Relaxed crystal structures

Ba3CaSn2O6 (P-3m1), relaxed in r2SCAN:
{"group": "P-3m1", "cell": {"a": 6.116, "c": 7.067}, "sites": [["Ba", "1a", 0, 0, 0], ["Ba", "2d", "1/3", "2/3", 0.3766], ["Ca", "1b", 0, 0, 0.5], ["Sn", "2d", "1/3", "2/3", 0.8531], ["O", "6i", 0.1731, 0.8269, 0.6963]]}
